Relaxed structures from a DFT study of these cases:
- an O vacancy with added 2 F near the interface of monoclinic HfO2(001) on amorphous SiO2
- an O vacancy near the interface of monoclinic HfO2(001) on amorphous SiO2

They can include metastable forms and reference structures, such as a clean host or a free molecule. Learned potentials proposed many of the starting structures, and made any amorphous part.

A periodic cell (F2Hf50O177Si39), relaxed in r2SCAN:
268
Lattice="11.4649 0 0 0.1224 11.5557 0 0 0 26.6217" pbc="T T T"
O 10.509 1.838 0.102
O 0.54 4.085 0.053
O 2.902 8.647 0.104
O 7.955 8.832 0.098
O 3.467 11.328 0.08
O 1.194 6.734 0.217
O 6.194 4.166 0.29
O 2.808 2.304 0.512
O 9.661 5.311 0.51
O 0.61 9.322 0.526
O 7.471 0.245 0.647
Hf 5.697 11.404 0.695
O 5.476 7.009 0.775
Hf 3.563 6.785 0.976
Hf 10.017 9.025 0.977
Hf 0.805 2.245 1.213
Hf 7.795 4.496 1.238
Hf 9.151 0.79 1.407
Hf 4.769 3.199 1.378
Hf 0.162 5.591 1.582
Hf 2.443 10.114 1.551
O 3.649 4.895 1.746
Hf 6.856 7.987 1.673
O 1.22 0.324 1.764
O 8.337 2.69 1.798
O 5.894 9.728 1.888
O 10.66 7.362 1.993
O 5.52 1.461 2.366
O 10.171 10.699 2.407
O 0.957 3.784 2.537
O 7.792 6.174 2.46
O 3.337 8.374 2.575
O 10.85 1.765 2.731
O 8.649 8.685 2.716
O 6.333 4.037 2.813
O 1.733 6.292 2.801
O 3.913 10.989 2.757
O 3.602 2.87 3.236
O 10.381 5.139 3.238
O 8.198 0.58 3.311
O 1.301 9.76 3.28
O 5.944 7.6 3.506
Hf 0.257 0.023 3.647
Hf 7.191 2.316 3.686
Hf 2.674 4.634 3.687
Hf 9.54 6.992 3.707
Hf 4.889 9.367 3.745
Hf 4.032 1.069 4.026
Hf 10.91 3.368 4.147
Hf 1.829 7.949 4.128
Hf 8.715 10.31 4.101
Hf 6.37 5.7 4.167
O 1.99 0.818 4.386
O 8.902 3.096 4.466
O 4.372 5.418 4.462
O 11.28 7.592 4.543
O 6.703 10.058 4.451
O 5.93 1.326 5.046
O 10.605 10.568 5.045
O 1.369 3.658 5.089
O 8.276 5.945 5.11
O 3.711 8.265 5.161
O 11.197 1.486 5.316
O 4.423 10.745 5.341
O 6.648 3.799 5.373
O 2.122 6.108 5.399
O 9 8.404 5.361
O 3.657 2.055 5.908
O 1.428 8.986 5.924
O 10.559 4.375 5.974
O 8.343 11.256 5.965
O 6.017 6.598 6.056
Hf 1.649 1.765 6.26
Hf 8.532 4.075 6.333
Hf 10.907 8.659 6.325
Hf 6.335 10.977 6.298
Hf 3.988 6.381 6.371
Hf 9.963 0.438 6.701
Hf 5.381 2.764 6.717
Hf 3.175 9.671 6.74
Hf 0.839 5.1 6.768
Hf 7.759 7.364 6.779
O 8.935 2.203 7.025
O 2.192 11.464 7.007
O 4.424 4.546 7.117
O 6.763 9.134 7.092
O 11.372 6.894 7.199
O 10.954 10.298 7.643
O 6.288 1.059 7.679
O 1.728 3.38 7.69
O 8.644 5.675 7.755
O 4.077 7.979 7.767
O 0.165 1.331 7.905
O 4.852 10.548 7.935
O 7.068 3.661 7.981
O 2.521 5.949 8.026
O 9.407 8.227 8.019
O 2.097 9.34 8.519
O 8.96 0.146 8.58
O 4.376 2.461 8.558
O 11.294 4.796 8.607
O 6.737 7.065 8.684
Hf 1.173 11.159 8.839
Hf 7.986 1.921 8.883
Hf 5.733 8.836 8.947
Hf 3.401 4.238 8.964
Hf 10.308 6.558 9.044
Hf 4.823 0.622 9.301
Hf 0.25 2.95 9.31
Hf 7.163 5.235 9.415
Hf 9.443 9.842 9.359
Hf 2.571 7.579 9.45
O 2.813 0.309 9.613
O 9.685 2.76 9.571
O 7.454 9.587 9.723
O 5.16 4.926 9.852
O 0.605 7.137 9.901
O 11.363 10.141 10.181
O 6.727 0.857 10.314
O 2.122 3.207 10.284
O 9.021 5.471 10.379
O 4.51 7.763 10.399
O 0.559 1.024 10.484
O 5.207 10.262 10.531
O 7.39 3.332 10.553
O 2.904 5.634 10.635
O 9.769 7.953 10.718
O 4.445 1.62 11.098
O 2.186 8.824 11.126
O 11.344 3.93 11.202
O 9.057 10.875 11.185
Hf 2.422 1.245 11.461
Hf 9.303 3.714 11.496
O 6.784 6.12 11.505
Hf 4.785 5.94 11.629
Hf 7.141 10.477 11.642
Hf 0.194 8.219 11.725
Hf 10.887 11.45 11.744
F 9.764 1.731 11.854
Hf 6.274 2.197 11.858
Hf 3.917 9.484 11.909
Hf 1.631 4.601 12.019
O 3.02 11.152 12.302
Hf 8.47 7.029 12.364
O 7.545 8.748 12.366
O 5.129 3.858 12.543
O 1.538 6.85 12.592
O 11.081 9.781 12.715
O 2.627 2.888 12.802
O 9.435 4.966 13.044
O 4.076 7.716 13.004
O 7.342 0.675 13.054
O 7.855 3.031 13.053
O 5.503 10.552 13.106
O 0.617 0.608 13.179
O 10.543 7.084 13.2
O 3.381 5.381 13.277
O 4.892 1.632 13.646
Si 4.058 3.116 13.554
O 0.537 4.759 13.646
Si 2.801 6.872 13.604
Si 10.66 5.582 13.931
Si 8.158 1.762 14.009
F 9.683 1.429 14.189
Si 5.044 0.067 14.275
O 8.006 6.854 14.31
O 1.613 9.765 14.275
Si 0.76 11.195 14.473
O 3.84 11.119 14.991
O 3.774 3.449 15.069
O 2.394 7.374 15.088
O 10.774 10.829 15.126
O 6.052 0.194 15.526
O 7.729 2.038 15.538
O 10.461 5.398 15.53
Si 1.675 8.757 15.559
O 9.02 8.889 15.609
O 1.425 0.364 15.72
Si 8.134 7.528 15.753
O 0.156 8.534 16.039
Si 10.378 9.595 16.087
O 6.678 7.873 16.349
Si 2.863 11.147 16.265
Si 6.571 1.399 16.473
Si 4.26 3.559 16.591
O 2.514 9.602 16.673
O 5.542 2.6 16.8
O 4.541 5.127 16.807
O 8.785 6.62 16.956
Si 10.131 5.741 17.076
O 3.384 0.391 17.498
O 3.068 3.042 17.55
O 4.463 7.7 17.595
O 10.178 10.145 17.583
O 11.344 6.598 17.718
Si 5.975 8.291 17.728
O 7.041 0.756 17.871
Si 4.021 6.175 17.928
O 6.162 9.879 17.873
O 9.968 4.5 18.148
O 2.432 6.072 18.059
Si 2.89 1.666 18.378
O 1.343 1.461 18.753
Si 1.038 6.349 18.806
Si 6.878 10.998 18.796
O 6.557 7.647 19.114
Si 9.922 10.455 19.134
O 4.779 5.707 19.28
O 8.317 10.537 19.399
O 10.536 0.278 19.527
O 3.874 1.728 19.647
Si 10.633 4.281 19.642
O 0.587 5.07 19.687
O 1.221 7.655 19.718
Si 0.213 1.345 19.906
O 10.905 2.746 20.01
Si 6.025 6.421 20.021
O 10.614 9.292 20.032
O 5.792 11.286 19.956
O 7.254 5.414 20.263
O 1.69 10.094 20.498
Si 0.619 8.864 20.569
Si 4.688 0.788 20.68
O 9.699 4.851 20.835
O 0.996 0.942 21.286
O 5.719 1.736 21.472
Si 8.24 4.999 21.478
O 5.429 6.844 21.479
O 3.535 0.033 21.564
Si 2.073 11.215 21.624
O 5.174 4.219 21.998
O 7.691 3.573 22.081
O 0.494 8.42 22.122
Si 6.187 3 22.338
Si 5.011 5.728 22.577
O 8.243 6.18 22.617
O 3.528 5.862 23.138
O 1.664 10.574 23.074
Si 0.71 9.292 23.46
O 6.058 2.46 23.869
O 5.994 5.858 23.857
Si 7.401 6.613 23.953
O 10.742 9.768 24.006
O 7.141 8.181 24.23
O 10.152 0.687 24.326
O 11.225 2.99 24.415
O 1.739 4.633 24.377
O 8.265 10.447 24.517
O 3.545 1.441 24.584
Si 3.234 5.173 24.584
O 1.341 8.373 24.622
O 10.753 5.522 24.748
Si 9.799 10.771 24.822
Si 4.829 2.43 24.897
O 4.18 3.899 24.944
Si 0.345 4.354 25.063
Si 11.104 1.612 25.202
O 8.184 6.032 25.253
Si 7.277 9.413 25.293
O 1.144 1.085 25.666
O 3.458 6.215 25.739
O 5.942 10.188 25.73
Si 9.712 6.227 25.759
Si 2.778 1.101 25.974
O 10.164 7.734 26.007
Si 1.4 8.218 26.218
O 5.249 1.828 26.364
O 9.978 10.78 26.439

A periodic cell (F2Hf50O177Si39), relaxed in r2SCAN:
268
Lattice="11.4649 0 0 0.1224 11.5557 0 0 0 26.6217" pbc="T T T"
O 10.508 1.845 0.107
O 0.541 4.091 0.057
O 2.901 8.653 0.108
O 7.955 8.839 0.104
O 3.467 11.333 0.085
O 1.194 6.741 0.222
O 6.191 4.172 0.295
O 2.806 2.31 0.516
O 9.661 5.316 0.518
O 0.609 9.329 0.53
O 7.471 0.252 0.652
Hf 5.696 11.411 0.7
O 5.476 7.015 0.78
Hf 3.562 6.791 0.98
Hf 10.016 9.031 0.982
Hf 0.803 2.251 1.218
Hf 7.792 4.502 1.242
Hf 9.15 0.796 1.412
Hf 4.767 3.205 1.383
Hf 0.161 5.597 1.587
Hf 2.442 10.12 1.556
Hf 6.855 7.994 1.678
O 1.219 0.33 1.769
O 8.335 2.696 1.802
O 3.647 4.901 1.75
O 5.892 9.734 1.893
O 10.66 7.369 1.998
O 5.518 1.467 2.371
O 10.169 10.705 2.412
O 0.955 3.791 2.542
O 7.79 6.18 2.465
O 3.335 8.38 2.58
O 10.848 1.771 2.736
O 8.648 8.691 2.721
O 6.331 4.043 2.818
O 1.732 6.298 2.807
O 3.911 10.995 2.763
O 3.6 2.876 3.24
O 10.381 5.146 3.244
O 8.197 0.587 3.316
O 1.3 9.766 3.284
O 5.943 7.606 3.511
Hf 0.256 0.029 3.651
Hf 7.189 2.322 3.691
Hf 2.672 4.64 3.692
Hf 9.539 6.997 3.712
Hf 4.887 9.373 3.75
Hf 4.03 1.075 4.031
Hf 1.827 7.955 4.133
Hf 8.714 10.316 4.106
Hf 10.908 3.374 4.152
Hf 6.369 5.706 4.172
O 1.988 0.823 4.391
O 8.9 3.103 4.471
O 4.37 5.424 4.467
O 11.278 7.598 4.548
O 6.701 10.064 4.456
O 10.604 10.574 5.05
O 5.928 1.332 5.051
O 1.367 3.664 5.094
O 8.275 5.951 5.115
O 3.71 8.271 5.167
O 11.195 1.492 5.321
O 4.422 10.751 5.346
O 6.646 3.805 5.378
O 2.12 6.114 5.404
O 8.998 8.409 5.365
O 3.656 2.062 5.913
O 1.426 8.992 5.929
O 10.557 4.38 5.98
O 8.341 11.261 5.97
O 6.015 6.603 6.061
Hf 1.647 1.771 6.265
Hf 8.531 4.081 6.338
Hf 10.905 8.665 6.33
Hf 6.333 10.982 6.304
Hf 3.986 6.386 6.376
Hf 9.962 0.444 6.706
Hf 5.38 2.77 6.723
Hf 3.173 9.677 6.745
Hf 0.838 5.106 6.773
Hf 7.757 7.37 6.784
O 8.932 2.208 7.029
O 2.192 11.47 7.013
O 4.422 4.551 7.123
O 6.761 9.139 7.097
O 11.371 6.9 7.204
O 10.952 10.304 7.648
O 6.286 1.064 7.684
O 1.727 3.385 7.695
O 8.643 5.68 7.761
O 4.075 7.984 7.772
O 0.163 1.337 7.91
O 4.85 10.553 7.94
O 7.066 3.667 7.986
O 2.52 5.955 8.031
O 9.405 8.232 8.023
O 2.095 9.345 8.524
O 8.959 0.153 8.585
O 4.374 2.466 8.563
O 11.293 4.802 8.613
O 6.735 7.07 8.689
Hf 1.172 11.165 8.844
Hf 7.984 1.926 8.888
Hf 3.399 4.243 8.97
Hf 10.306 6.564 9.049
Hf 5.731 8.841 8.952
Hf 4.821 0.627 9.307
Hf 0.248 2.956 9.316
Hf 7.161 5.24 9.421
Hf 9.441 9.848 9.363
Hf 2.569 7.585 9.455
O 2.811 0.311 9.622
O 9.683 2.768 9.574
O 7.452 9.593 9.725
O 5.158 4.93 9.859
O 0.603 7.143 9.905
O 11.361 10.146 10.187
O 6.725 0.862 10.319
O 2.12 3.211 10.29
O 9.018 5.478 10.384
O 4.508 7.767 10.404
O 0.556 1.029 10.488
O 5.206 10.267 10.535
O 7.388 3.336 10.558
O 2.901 5.638 10.64
O 9.767 7.959 10.723
O 4.442 1.625 11.105
O 2.185 8.832 11.13
O 11.342 3.935 11.207
O 9.056 10.879 11.189
Hf 2.418 1.249 11.469
Hf 9.301 3.72 11.501
O 6.782 6.124 11.512
Hf 4.783 5.946 11.635
Hf 7.139 10.482 11.646
Hf 0.192 8.225 11.729
Hf 10.884 11.455 11.749
F 9.759 1.735 11.853
Hf 6.273 2.201 11.863
Hf 3.916 9.49 11.915
Hf 1.63 4.606 12.025
O 3.024 11.159 12.313
Hf 8.469 7.035 12.367
O 7.543 8.752 12.367
O 5.127 3.86 12.55
O 1.536 6.857 12.595
O 11.079 9.788 12.721
O 2.624 2.892 12.808
O 9.433 4.972 13.049
O 4.074 7.724 13.011
O 7.342 0.682 13.058
O 7.854 3.038 13.057
O 5.506 10.555 13.109
O 0.621 0.617 13.178
O 10.543 7.09 13.203
O 3.379 5.388 13.281
Si 4.057 3.115 13.561
Si 2.798 6.879 13.609
O 4.887 1.631 13.655
O 0.536 4.765 13.651
Si 10.658 5.588 13.936
Si 8.159 1.768 14.012
F 9.685 1.438 14.187
Si 5.048 0.066 14.282
O 8.013 6.865 14.317
O 1.614 9.773 14.279
Si 0.769 11.208 14.474
O 3.853 11.1 15.005
O 3.775 3.457 15.074
O 2.387 7.38 15.093
O 10.782 10.848 15.132
O 6.06 0.198 15.529
O 7.734 2.043 15.542
O 10.46 5.403 15.535
Si 1.667 8.763 15.56
O 9.012 8.918 15.603
O 1.442 0.378 15.714
Si 8.14 7.548 15.756
O 0.143 8.54 16.03
Si 10.375 9.611 16.085
Si 2.867 11.146 16.271
O 6.682 7.88 16.355
Si 6.576 1.402 16.477
Si 4.263 3.562 16.594
O 2.497 9.607 16.682
O 5.543 2.601 16.801
O 4.548 5.129 16.813
O 8.805 6.653 16.962
Si 10.141 5.758 17.081
O 3.388 0.391 17.504
O 3.071 3.043 17.552
O 4.469 7.703 17.603
O 10.18 10.155 17.584
O 11.365 6.604 17.716
Si 5.98 8.297 17.735
O 7.046 0.762 17.876
Si 4.032 6.177 17.936
O 6.164 9.885 17.879
O 2.444 6.07 18.074
O 9.967 4.522 18.157
Si 2.894 1.668 18.381
O 1.347 1.464 18.755
Si 1.049 6.355 18.814
Si 6.881 11.004 18.802
O 6.564 7.656 19.12
Si 9.926 10.462 19.136
O 4.793 5.709 19.285
O 8.321 10.542 19.404
O 10.538 0.284 19.531
Si 10.636 4.291 19.649
O 3.877 1.732 19.65
O 0.59 5.079 19.696
O 1.229 7.661 19.723
Si 0.215 1.353 19.907
O 10.907 2.753 20.006
Si 6.035 6.428 20.029
O 10.618 9.296 20.03
O 5.796 11.293 19.963
O 7.265 5.424 20.273
O 1.692 10.102 20.502
Si 0.623 8.871 20.572
Si 4.691 0.794 20.684
O 9.706 4.854 20.849
O 0.998 0.952 21.288
O 5.721 1.743 21.477
Si 8.247 5.005 21.49
O 5.434 6.851 21.484
O 3.537 0.04 21.569
Si 2.074 11.224 21.628
O 5.176 4.225 22.001
O 7.692 3.579 22.09
O 0.494 8.429 22.125
Si 6.188 3.006 22.343
Si 5.013 5.735 22.581
O 8.249 6.184 22.63
O 3.53 5.869 23.141
O 1.664 10.583 23.078
Si 0.71 9.3 23.464
O 6.056 2.467 23.875
O 5.995 5.862 23.862
Si 7.401 6.617 23.963
O 10.742 9.775 24.01
O 7.141 8.185 24.237
O 10.151 0.695 24.331
O 11.228 2.995 24.419
O 1.737 4.645 24.38
O 8.265 10.452 24.521
O 3.543 1.447 24.589
Si 3.233 5.181 24.588
O 1.341 8.381 24.627
O 10.749 5.526 24.754
Si 9.798 10.778 24.827
Si 4.827 2.437 24.901
O 4.176 3.905 24.947
Si 0.345 4.361 25.067
Si 11.103 1.618 25.207
O 8.181 6.037 25.265
Si 7.276 9.419 25.299
O 1.143 1.089 25.671
O 3.458 6.223 25.742
O 5.942 10.194 25.735
Si 9.71 6.232 25.767
Si 2.777 1.107 25.979
O 10.163 7.739 26.012
Si 1.399 8.225 26.222
O 5.247 1.835 26.369
O 9.977 10.787 26.443

A periodic cell (F2Hf50O177Si39), relaxed in r2SCAN:
268
Lattice="11.4649 0 0 0.1224 11.5557 0 0 0 26.6217" pbc="T T T"
O 0.538 4.09 0.046
O 10.498 1.844 0.093
O 2.893 8.657 0.103
O 7.947 8.844 0.103
O 3.459 11.332 0.084
O 1.189 6.74 0.218
O 6.163 4.175 0.291
O 2.79 2.309 0.509
O 9.656 5.307 0.525
O 0.598 9.325 0.528
O 7.46 0.257 0.627
Hf 5.686 11.411 0.686
O 5.47 7.021 0.757
Hf 3.559 6.793 0.96
Hf 10.004 9.029 0.978
Hf 0.788 2.249 1.212
Hf 7.769 4.505 1.232
Hf 9.134 0.799 1.399
Hf 4.742 3.205 1.381
Hf 0.147 5.595 1.582
Hf 2.425 10.118 1.554
O 3.627 4.91 1.747
Hf 6.838 7.999 1.674
O 1.205 0.331 1.768
O 8.317 2.699 1.792
O 5.871 9.739 1.886
O 10.646 7.369 1.996
O 5.493 1.463 2.361
O 10.149 10.705 2.402
O 0.933 3.787 2.535
O 7.767 6.181 2.455
O 3.311 8.373 2.573
O 10.827 1.766 2.727
O 8.63 8.688 2.719
O 6.311 4.04 2.814
O 1.7 6.293 2.814
O 3.883 10.989 2.768
O 3.569 2.873 3.23
O 10.353 5.141 3.231
O 8.167 0.581 3.292
O 1.274 9.763 3.278
O 5.911 7.601 3.497
Hf 0.233 0.026 3.648
Hf 7.165 2.317 3.681
Hf 2.646 4.64 3.691
Hf 9.519 6.993 3.708
Hf 4.86 9.371 3.747
Hf 4.001 1.075 4.025
Hf 10.881 3.373 4.142
Hf 1.8 7.954 4.13
Hf 8.69 10.319 4.098
Hf 6.342 5.707 4.167
O 1.962 0.814 4.398
O 6.677 10.056 4.45
O 8.874 3.084 4.473
O 4.346 5.412 4.471
O 11.252 7.592 4.553
O 5.895 1.335 5.034
O 10.577 10.574 5.048
O 1.337 3.663 5.09
O 8.245 5.953 5.105
O 3.679 8.273 5.163
O 11.171 1.493 5.321
O 4.396 10.751 5.344
O 6.622 3.806 5.379
O 2.095 6.112 5.403
O 8.973 8.41 5.367
O 3.624 2.071 5.903
O 10.522 4.401 5.945
O 1.394 8.998 5.923
O 8.311 11.29 5.941
O 5.985 6.613 6.05
Hf 1.617 1.765 6.271
Hf 8.505 4.082 6.333
Hf 10.877 8.66 6.335
Hf 6.306 10.983 6.294
Hf 3.957 6.385 6.375
Hf 9.934 0.441 6.704
Hf 5.347 2.772 6.714
Hf 3.136 9.681 6.745
Hf 0.8 5.099 6.763
Hf 7.729 7.37 6.779
O 2.168 11.475 7.032
O 8.943 2.23 7.057
O 4.404 4.56 7.138
O 6.737 9.143 7.095
O 11.346 6.898 7.209
O 6.245 1.07 7.656
O 1.692 3.385 7.698
O 8.601 5.682 7.749
O 10.92 10.303 7.658
O 4.038 7.984 7.769
O 0.132 1.33 7.921
O 4.818 10.55 7.93
O 7.043 3.657 7.994
O 2.48 5.947 8.03
O 9.379 8.232 8.032
O 8.887 0.126 8.542
O 4.322 2.458 8.549
O 2.05 9.339 8.522
O 11.198 4.762 8.559
O 6.687 7.061 8.68
Hf 7.95 1.912 8.884
Hf 5.696 8.835 8.936
Hf 1.126 11.159 8.868
Hf 3.36 4.239 8.971
Hf 10.273 6.554 9.051
Hf 4.763 0.625 9.287
Hf 0.221 2.958 9.328
Hf 7.122 5.237 9.423
Hf 9.417 9.858 9.369
Hf 2.522 7.579 9.452
O 2.769 0.282 9.647
O 9.666 2.629 9.684
O 7.429 9.571 9.719
O 5.123 4.894 9.883
O 0.562 7.134 9.907
O 11.302 10.158 10.225
O 6.658 0.875 10.261
O 2.08 3.193 10.295
O 8.973 5.479 10.37
O 4.472 7.752 10.399
O 0.522 1.004 10.511
O 5.168 10.251 10.514
O 7.367 3.348 10.57
O 2.862 5.637 10.631
O 9.733 7.965 10.729
O 4.394 1.619 11.098
O 11.314 4.098 11.116
O 2.137 8.822 11.127
O 8.99 11.011 11.174
Hf 2.365 1.215 11.504
Hf 9.296 3.705 11.503
O 6.738 6.126 11.526
Hf 4.74 5.949 11.636
Hf 7.072 10.455 11.606
Hf 0.155 8.235 11.739
Hf 6.204 2.21 11.815
Hf 10.822 11.484 11.826
Hf 3.885 9.462 11.906
Hf 1.594 4.611 12.02
F 10.202 1.984 12.131
O 3.036 11.14 12.342
Hf 8.449 7.032 12.357
O 7.561 8.768 12.358
O 5.107 3.79 12.616
O 1.499 6.861 12.619
O 2.573 2.883 12.811
O 11.043 9.794 12.758
O 7.051 0.621 12.973
O 7.976 2.814 12.99
O 4.052 7.703 13
O 9.34 4.968 13.055
O 5.458 10.419 13.101
O 0.689 0.595 13.187
O 10.512 7.06 13.177
O 3.349 5.382 13.26
Si 4.003 3.025 13.581
O 0.464 4.728 13.627
Si 2.777 6.867 13.61
O 4.715 1.505 13.689
F 9.392 0.537 13.769
Si 8.117 1.484 13.881
Si 10.595 5.562 13.924
O 8.05 6.916 14.328
O 1.666 9.741 14.279
Si 5.159 11.507 14.271
Si 0.912 11.218 14.496
O 3.763 3.467 15.074
O 2.402 7.352 15.11
O 4.002 10.808 15.127
O 10.984 10.914 15.286
O 6.116 0.178 15.456
O 7.968 1.812 15.45
O 10.407 5.358 15.523
O 9.022 9.052 15.524
O 1.685 0.415 15.644
Si 1.652 8.724 15.56
Si 8.21 7.645 15.739
O 0.106 8.472 15.935
Si 10.423 9.625 16.074
Si 2.961 11.052 16.321
Si 6.699 1.356 16.388
O 6.753 7.907 16.371
Si 4.392 3.545 16.542
O 5.74 2.643 16.592
O 2.395 9.573 16.742
O 4.646 5.114 16.791
O 8.959 6.826 16.955
Si 10.202 5.803 17.064
O 3.476 0.302 17.558
O 3.276 2.973 17.551
O 11.529 6.539 17.619
O 4.539 7.681 17.614
O 10.218 10.049 17.607
O 7.074 0.76 17.834
Si 6.042 8.298 17.75
Si 4.133 6.141 17.935
O 6.203 9.888 17.896
O 2.555 6.014 18.135
O 9.964 4.615 18.188
Si 2.996 1.623 18.382
O 1.428 1.488 18.705
Si 1.132 6.333 18.8
Si 6.93 11.018 18.795
O 6.634 7.66 19.135
Si 9.979 10.456 19.134
O 4.922 5.663 19.262
O 8.376 10.582 19.396
O 10.622 0.282 19.453
O 3.927 1.707 19.686
Si 10.666 4.31 19.652
O 0.62 5.096 19.706
O 1.251 7.669 19.68
Si 0.284 1.362 19.846
O 10.956 2.756 19.928
Si 6.117 6.421 20.035
O 5.862 11.301 19.971
O 10.654 9.318 20.074
O 7.354 5.434 20.3
O 1.745 10.088 20.493
Si 0.668 8.864 20.565
Si 4.742 0.771 20.716
O 9.766 4.812 20.904
O 1.057 0.954 21.233
O 5.765 1.718 21.519
Si 8.303 4.99 21.532
O 5.47 6.835 21.474
O 3.583 0.01 21.587
Si 2.111 11.219 21.615
O 5.205 4.21 21.987
O 7.723 3.571 22.121
O 0.551 8.41 22.117
Si 6.216 3.001 22.364
Si 5.031 5.719 22.565
O 8.288 6.168 22.673
O 3.542 5.857 23.113
O 1.662 10.595 23.061
Si 0.721 9.302 23.45
O 6.062 2.484 23.9
O 6.001 5.844 23.855
Si 7.402 6.604 23.981
O 10.742 9.77 23.979
O 7.137 8.173 24.242
O 10.149 0.688 24.318
O 11.239 2.987 24.407
O 1.717 4.681 24.359
O 8.265 10.439 24.507
O 3.537 1.444 24.585
Si 3.223 5.19 24.565
O 1.34 8.391 24.624
O 10.72 5.51 24.751
Si 9.8 10.767 24.808
Si 4.814 2.443 24.903
O 4.148 3.904 24.935
Si 0.337 4.362 25.057
Si 11.1 1.612 25.196
O 8.156 6.028 25.302
Si 7.273 9.417 25.293
O 1.135 1.077 25.666
O 3.455 6.234 25.718
O 5.937 10.193 25.721
Si 9.697 6.222 25.775
Si 2.768 1.103 25.974
O 10.151 7.731 26.009
Si 1.391 8.225 26.219
O 5.227 1.838 26.37
O 9.976 10.777 26.426
